Relaxed structures: P4/nmm LiOH(001) on P42/mnm Bi2MgO6(100)

4 cells of LiOH(001) on 1 of Bi2MgO6(100), with [110] along [010]; the film is strained by −1.5% and −2.6% in the plane and +1.8% along its normal. The learned potential PET-MAD placed the film on the substrate, for up to three pairs of terminations. DFT then relaxed up to 6 Å on each side of the interface, with the rest of the substrate held and the rest of the film rigid, and the same atoms of each slab alone.

The interface (20 Bi, 40 H, 40 Li, 10 Mg and 100 O atoms), relaxed in r2SCAN+rVV10:
210
Lattice="4.826 0 0 0 9.7636 0 0 0 60.48" pbc="T T F"
O 3.228 0.003 7.376
O 3.101 3.218 7.404
O 3.107 6.549 7.405
Mg 2.482 4.885 8.439
Bi 2.489 1.655 8.455
Bi 2.491 8.113 8.455
O 1.325 0 9.229
O 1.348 3.26 9.308
O 1.346 6.506 9.305
O 3.851 1.59 9.996
O 3.821 4.882 9.953
O 3.849 8.175 9.998
Mg 0.003 0 10.889
Bi 4.823 3.255 10.89
Bi 4.823 6.511 10.888
O 0.953 1.609 11.78
O 0.958 4.883 11.826
O 0.952 8.155 11.782
O 3.371 0 12.358
O 3.345 3.265 12.368
O 3.345 6.498 12.369
Bi 2.413 1.628 13.3
Mg 2.413 4.882 13.3
Bi 2.413 8.135 13.3
O 1.486 3.273 14.227
O 1.486 6.491 14.227
O 1.458 0 14.255
O 3.899 1.609 14.786
O 3.871 4.882 14.758
O 3.899 8.155 14.786
Mg 0 0 15.713
Bi 0 3.253 15.713
Bi 0 6.51 15.713
O 0.927 1.609 16.64
O 0.927 8.155 16.64
O 0.955 4.882 16.668
O 3.368 0 17.171
O 3.34 3.273 17.199
O 3.34 6.491 17.199
Bi 2.413 1.628 18.126
Mg 2.413 4.882 18.126
Bi 2.413 8.135 18.126
O 1.458 0 19.081
O 1.486 3.273 19.053
O 1.486 6.491 19.053
O 3.899 1.609 19.612
O 3.871 4.882 19.584
O 3.899 8.155 19.612
Mg 0 0 20.539
Bi 0 3.253 20.539
Bi 0 6.51 20.539
O 0.927 1.609 21.466
O 0.955 4.882 21.494
O 0.927 8.155 21.466
O 3.368 0 21.997
O 3.34 3.273 22.025
O 3.34 6.491 22.025
Bi 2.413 1.628 22.952
Mg 2.413 4.882 22.952
Bi 2.413 8.135 22.952
O 1.458 0 23.907
O 1.486 3.273 23.879
O 1.486 6.491 23.879
O 3.899 1.609 24.438
O 3.871 4.882 24.41
O 3.899 8.155 24.438
Mg 0 0 25.365
Bi 0 3.253 25.365
Bi 0 6.51 25.365
O 0.938 1.617 26.295
O 0.958 4.882 26.313
O 0.938 8.147 26.295
O 3.388 0.001 26.851
O 3.38 3.277 26.897
O 3.38 6.487 26.897
Bi 2.411 1.629 27.77
Mg 2.415 4.882 27.774
Bi 2.411 8.136 27.769
O 1.412 0.001 28.706
O 1.436 3.292 28.675
O 1.436 6.473 28.675
O 3.749 1.63 29.362
O 3.748 8.136 29.362
O 3.731 4.883 29.455
Mg 0.049 0.001 30.182
Bi 0.075 3.23 30.203
Bi 0.075 6.536 30.203
O 0.695 1.647 31.253
O 0.834 4.883 31.278
O 0.695 8.119 31.253
H 1.997 4.888 32.839
H 2.059 0.007 32.965
H 0.163 2.136 32.964
H 0.163 7.636 32.965
O 2.28 4.888 33.761
O 2.222 0.006 33.911
O 4.735 2.404 33.859
O 4.735 7.37 33.861
Li 3.505 3.662 34.537
Li 3.505 6.113 34.539
Li 3.481 1.229 34.672
Li 1.092 3.666 34.681
Li 1.091 6.109 34.683
Li 3.481 8.546 34.672
Li 1.067 1.231 34.851
Li 1.067 8.543 34.851
O 4.676 4.887 35.5
O 2.322 2.485 35.58
O 2.323 7.29 35.581
O 4.649 0.006 35.654
H 2.458 2.558 36.528
H 4.55 4.885 36.452
H 2.457 7.218 36.529
H 4.467 0.005 36.597
H 2.169 0.014 37.072
H 4.74 2.449 37.069
H 2.195 4.895 37.068
H 4.739 7.341 37.068
O 2.262 0.014 38.027
O 4.675 2.455 38.027
O 2.262 4.896 38.027
O 4.675 7.337 38.027
Li 1.054 1.234 38.898
Li 3.468 1.234 38.9
Li 1.055 3.675 38.9
Li 3.467 3.675 38.898
Li 1.054 6.115 38.898
Li 3.468 6.116 38.9
Li 1.055 8.557 38.9
Li 3.467 8.556 38.898
O 4.674 0.014 39.77
O 2.261 2.455 39.77
O 4.674 4.896 39.77
O 2.261 7.336 39.77
H 4.674 0.016 40.734
H 2.261 2.457 40.734
H 4.674 4.897 40.734
H 2.261 7.338 40.734
H 2.263 0.015 41.225
H 4.676 2.456 41.225
H 2.263 4.897 41.225
H 4.676 7.338 41.225
O 2.262 0.014 42.189
O 4.675 2.455 42.189
O 2.262 4.896 42.189
O 4.675 7.337 42.189
Li 1.054 1.234 43.059
Li 3.468 1.234 43.061
Li 1.055 3.675 43.061
Li 3.467 3.675 43.059
Li 1.054 6.115 43.059
Li 3.468 6.116 43.061
Li 1.055 8.557 43.061
Li 3.467 8.556 43.059
O 4.674 0.014 43.932
O 2.261 2.455 43.932
O 4.674 4.896 43.932
O 2.261 7.336 43.932
H 4.674 0.016 44.896
H 2.261 2.457 44.896
H 4.674 4.897 44.896
H 2.261 7.338 44.896
H 2.263 0.015 45.387
H 4.676 2.456 45.387
H 2.263 4.897 45.387
H 4.676 7.338 45.387
O 2.262 0.014 46.35
O 4.675 2.455 46.35
O 2.262 4.896 46.35
O 4.675 7.337 46.35
Li 1.054 1.234 47.221
Li 3.468 1.234 47.223
Li 1.055 3.675 47.223
Li 3.467 3.675 47.221
Li 1.054 6.115 47.221
Li 3.468 6.116 47.223
Li 1.055 8.557 47.223
Li 3.467 8.556 47.221
O 4.674 0.014 48.094
O 2.261 2.455 48.094
O 4.674 4.896 48.094
O 2.261 7.336 48.094
H 4.666 0.012 49.053
H 2.253 2.453 49.053
H 4.666 4.894 49.053
H 2.253 7.335 49.053
H 2.253 0.007 49.552
H 4.666 2.448 49.552
H 2.253 4.889 49.552
H 4.666 7.33 49.552
O 2.266 0.013 50.512
O 4.679 2.454 50.512
O 2.266 4.895 50.512
O 4.679 7.336 50.512
Li 1.057 1.233 51.384
Li 3.471 1.234 51.385
Li 1.058 3.675 51.385
Li 3.47 3.674 51.384
Li 1.057 6.115 51.384
Li 3.471 6.115 51.385
Li 1.058 8.556 51.385
Li 3.47 8.556 51.384
O 4.678 0.012 52.253
O 2.265 2.453 52.253
O 4.678 4.894 52.253
O 2.265 7.335 52.253
H 4.677 0.006 53.208
H 2.264 2.447 53.208
H 4.677 4.888 53.208
H 2.264 7.329 53.208

The strained slab of P4/nmm LiOH(001) alone (40 H, 40 Li and 40 O atoms), relaxed in r2SCAN+rVV10:
120
Lattice="4.826 0 0 0 9.7636 0 0 0 33.6" pbc="T T F"
H 2.255 0.001 6.651
H 4.677 2.447 6.653
H 2.258 4.883 6.656
H 4.674 7.316 6.654
O 2.259 0.005 7.606
O 4.674 2.448 7.609
O 2.26 4.887 7.612
O 4.674 7.326 7.609
Li 1.053 1.227 8.477
Li 3.466 1.226 8.473
Li 1.054 3.667 8.482
Li 3.467 3.667 8.478
Li 1.054 6.109 8.481
Li 3.466 6.108 8.48
Li 1.052 8.549 8.477
Li 3.466 8.55 8.472
O 4.674 0.006 9.348
O 2.263 2.445 9.35
O 4.675 4.888 9.353
O 2.263 7.33 9.35
H 4.649 0 10.307
H 2.251 2.438 10.31
H 4.656 4.882 10.312
H 2.249 7.328 10.31
H 2.241 0.015 10.809
H 4.662 2.455 10.809
H 2.245 4.896 10.809
H 4.662 7.337 10.809
O 2.259 0.016 11.768
O 4.672 2.457 11.768
O 2.259 4.898 11.768
O 4.672 7.339 11.768
Li 1.051 1.236 12.639
Li 3.465 1.236 12.641
Li 1.052 3.677 12.641
Li 3.464 3.677 12.639
Li 1.051 6.117 12.639
Li 3.465 6.118 12.641
Li 1.052 8.559 12.641
Li 3.464 8.558 12.639
O 4.671 0.016 13.512
O 2.258 2.457 13.512
O 4.671 4.898 13.512
O 2.258 7.339 13.512
H 4.671 0.018 14.475
H 2.258 2.459 14.475
H 4.671 4.9 14.475
H 2.258 7.34 14.475
H 2.26 0.017 14.966
H 4.673 2.458 14.966
H 2.26 4.899 14.966
H 4.673 7.34 14.966
O 2.259 0.016 15.93
O 4.672 2.457 15.93
O 2.259 4.898 15.93
O 4.672 7.339 15.93
Li 1.051 1.236 16.801
Li 3.465 1.236 16.802
Li 1.052 3.677 16.802
Li 3.464 3.677 16.801
Li 1.051 6.117 16.801
Li 3.465 6.118 16.802
Li 1.052 8.559 16.802
Li 3.464 8.558 16.801
O 4.671 0.016 17.673
O 2.258 2.457 17.673
O 4.671 4.898 17.673
O 2.258 7.339 17.673
H 4.671 0.018 18.637
H 2.258 2.459 18.637
H 4.671 4.9 18.637
H 2.258 7.34 18.637
H 2.26 0.017 19.128
H 4.673 2.458 19.128
H 2.26 4.899 19.128
H 4.673 7.34 19.128
O 2.259 0.016 20.091
O 4.672 2.457 20.091
O 2.259 4.898 20.091
O 4.672 7.339 20.091
Li 1.051 1.236 20.962
Li 3.465 1.236 20.964
Li 1.052 3.677 20.964
Li 3.464 3.677 20.962
Li 1.051 6.117 20.962
Li 3.465 6.118 20.964
Li 1.052 8.559 20.964
Li 3.464 8.558 20.962
O 4.671 0.016 21.835
O 2.258 2.457 21.835
O 4.671 4.898 21.835
O 2.258 7.339 21.835
H 4.663 0.014 22.794
H 2.25 2.455 22.794
H 4.663 4.896 22.794
H 2.25 7.337 22.794
H 2.251 0.01 23.293
H 4.663 2.45 23.293
H 2.251 4.891 23.293
H 4.663 7.332 23.293
O 2.264 0.015 24.253
O 4.677 2.456 24.253
O 2.264 4.897 24.253
O 4.677 7.338 24.253
Li 1.054 1.235 25.125
Li 3.468 1.236 25.126
Li 1.055 3.677 25.126
Li 3.467 3.676 25.125
Li 1.054 6.117 25.125
Li 3.468 6.118 25.126
Li 1.055 8.559 25.126
Li 3.467 8.558 25.125
O 4.675 0.014 25.994
O 2.262 2.455 25.994
O 4.675 4.896 25.994
O 2.262 7.337 25.994
H 4.674 0.008 26.949
H 2.261 2.449 26.949
H 4.674 4.89 26.949
H 2.261 7.331 26.949
